Relaxed structures from a DFT study of Se on O's site in InGaZnO4 (P2/m); Ga and Zn ordered in rows, on the O site with 1 Ga and 3 In at a mean 2.15 Å

They can include metastable forms, forms that only their symmetry keeps from distorting, and reference structures, such as a clean host or a free molecule. Many lattices were held, and may come from another functional. Learned potentials proposed many of the starting structures, and made any amorphous part.

A supercell with the defect (24 Ga, 24 In, 95 O, 1 Se and 24 Zn atoms, charge +3, net moment 1 μB), relaxed in HSE06:
168
Lattice="-6.6269 -7.6318 8.5523 -6.6422 7.5823 -8.6074 -3.3892 -9.5682 -8.6349" pbc="T T T"
O -9.868 -1.988 -15.056
Ga -8.387 -2.948 -14.447
O -6.731 -5.734 -12.801
O -9.975 -0.12 -12.822
O -9.98 -5.743 -12.676
O -11.605 -2.892 -12.724
O -8.339 2.76 -12.654
O -8.358 -2.931 -12.632
In -11.653 -4.783 -11.688
In -8.356 -4.856 -11.552
In -10.012 -1.964 -11.624
In -8.355 0.869 -11.636
In -6.673 -1.951 -11.495
O -11.743 -6.756 -10.767
O -8.364 -6.77 -10.552
O -6.708 -3.895 -10.601
O -8.396 -1.015 -10.592
O -10.032 -3.853 -10.513
O -6.69 1.815 -10.502
Zn -11.647 -6.733 -8.772
Ga -14.966 -6.745 -8.695
Zn -5.042 -6.709 -8.694
Ga -6.749 -9.581 -8.627
Zn -3.534 -9.505 -8.579
Ga -8.375 -6.749 -8.599
Ga -10.028 -3.907 -8.582
Zn -6.683 -3.88 -8.62
Zn -8.325 -0.981 -8.628
Ga -6.677 1.858 -8.569
Ga -8.328 4.689 -8.585
Ga -5.007 -0.989 -8.541
O -13.34 -7.722 -8.395
O -9.983 -7.666 -8.353
O -6.748 -7.707 -8.398
O -8.411 -4.869 -8.445
O -6.684 3.747 -8.414
O -11.63 -4.83 -8.33
O -4.961 -4.795 -8.273
O -10.108 -1.97 -8.345
O -6.622 -1.92 -8.287
O -8.306 0.97 -8.241
Ga -13.182 -9.527 -8.147
O -6.751 -9.612 -6.454
O -14.991 -6.782 -6.485
O -8.408 -6.765 -6.473
O -10.032 -3.943 -6.493
O -8.321 4.698 -6.482
O -9.986 -9.554 -6.37
O -13.26 -3.88 -6.409
O -3.387 -3.87 -6.435
O -6.616 -3.841 -6.366
O -5.031 -1.005 -6.445
O -6.706 1.872 -6.396
O -4.921 4.87 -6.39
O -13.42 -9.671 -6.328
O -11.601 -6.729 -6.342
O -4.942 -6.697 -6.32
O -8.224 -0.947 -6.342
Ga -8.361 -10.514 -6.172
Ga -11.646 -4.847 -6.169
Ga -4.987 -4.803 -6.158
Zn -9.906 -2.001 -6.215
Ga -6.615 -1.955 -6.169
Ga -8.3 0.937 -6.157
O -9.918 1.919 -6.194
Zn -5.049 -10.529 -6.083
Ga -9.994 -7.68 -6.122
Zn -6.684 -7.666 -6.102
Ga -3.32 -7.637 -6.143
Zn -13.315 -7.6 -5.956
Zn -8.32 -4.839 -6.046
Zn -3.345 -1.937 -6.027
O -11.721 -1.103 -6.035
Zn -4.987 0.94 -6.048
Zn -6.621 3.807 -6.03
Zn -11.59 -10.589 -5.919
O -6.691 -13.204 -4.291
O -8.383 -10.504 -4.229
O -9.993 -7.688 -4.187
O -11.658 -4.852 -4.239
O -5.005 -4.795 -4.215
O -9.776 -2.064 -4.192
O -6.586 -1.99 -4.233
O -8.358 0.864 -4.164
O -10.004 -13.354 -4.118
O -6.666 -7.646 -4.116
O -8.27 -4.831 -4.068
O -3.329 -1.926 -4.05
O -4.972 0.938 -4.063
O -11.659 -10.506 -4.009
O -13.296 -7.715 -4.027
O -11.574 0.91 -4.045
In -11.688 -1.323 -3.86
In -9.939 2.072 -3.357
In -6.694 -9.565 -3.172
In -5.011 -6.697 -3.176
In -8.202 -1.075 -3.214
In -11.676 -12.442 -3.072
In -8.371 -12.366 -3.09
In -11.639 -6.73 -3.074
In -8.314 -6.733 -3.061
In -13.349 -3.954 -3.071
In -9.951 -3.925 -3.088
In -6.636 -3.88 -3.056
In -3.356 -3.844 -3.068
In -4.977 -0.985 -3.064
In -6.635 1.879 -3.066
In -3.323 1.892 -3.08
In -9.993 -9.56 -3.027
In -1.717 -0.984 -3.009
O -11.671 -2.978 -2.241
O -11.71 -14.364 -2.123
O -6.69 -11.432 -2.098
O -8.312 -8.64 -2.067
O -9.992 -5.798 -2.066
O -3.407 -5.781 -2.076
O -5.018 -2.905 -2.054
O -6.699 -0.062 -2.11
O -8.302 -14.278 -2.041
O -10.005 -11.478 -1.961
O -5.03 -8.585 -2.022
O -8.305 -2.877 -1.973
O -11.631 -8.603 -1.923
O -6.619 -5.782 -1.94
O -1.704 -2.893 -1.903
O -3.337 -0.006 -1.93
Se -11.111 -0.058 -1.788
Zn -11.611 -2.984 -0.269
Ga -5.02 -8.599 -0.178
O -11.352 -0.889 -0.165
Zn -6.673 -11.471 -0.117
Zn -8.331 -8.598 -0.09
Zn -9.974 -5.754 -0.081
Zn -3.361 -5.742 -0.126
Zn -5.007 -2.876 -0.076
Zn -6.619 -0.009 -0.122
Ga -9.996 -11.489 -0.02
Ga -6.671 -5.755 -0.012
Ga -8.323 -2.889 -0.033
O -8.38 -12.465 0.146
O -8.355 -0.979 0.098
O -10.027 -9.61 0.16
O -11.694 -6.728 0.208
O -6.726 -3.875 0.185
O -1.76 -1.002 0.224
O -9.927 -15.228 0.256
O -6.553 -9.493 0.343
O -5.048 -6.785 0.292
O -8.265 -6.661 0.297
O -9.929 -3.797 0.263
O -3.297 -3.83 0.335
O -4.949 -0.932 0.3
O -8.352 -2.863 2.116
O -8.287 -8.554 2.193
O -6.688 -5.755 2.167
O -4.944 -2.818 2.23
Ga -6.73 -9.591 2.344
O -9.896 -5.673 2.255
Ga -8.296 -6.676 2.446
Ga -9.948 -3.794 2.448
Ga -3.314 -3.762 2.4
Zn -8.328 -12.429 2.519
Zn -4.989 -6.671 2.475
Zn -6.646 -3.816 2.53
O -6.896 -9.684 4.334
O -8.28 -6.714 4.393
In -6.646 -5.692 5.504
O -6.742 -7.573 6.605
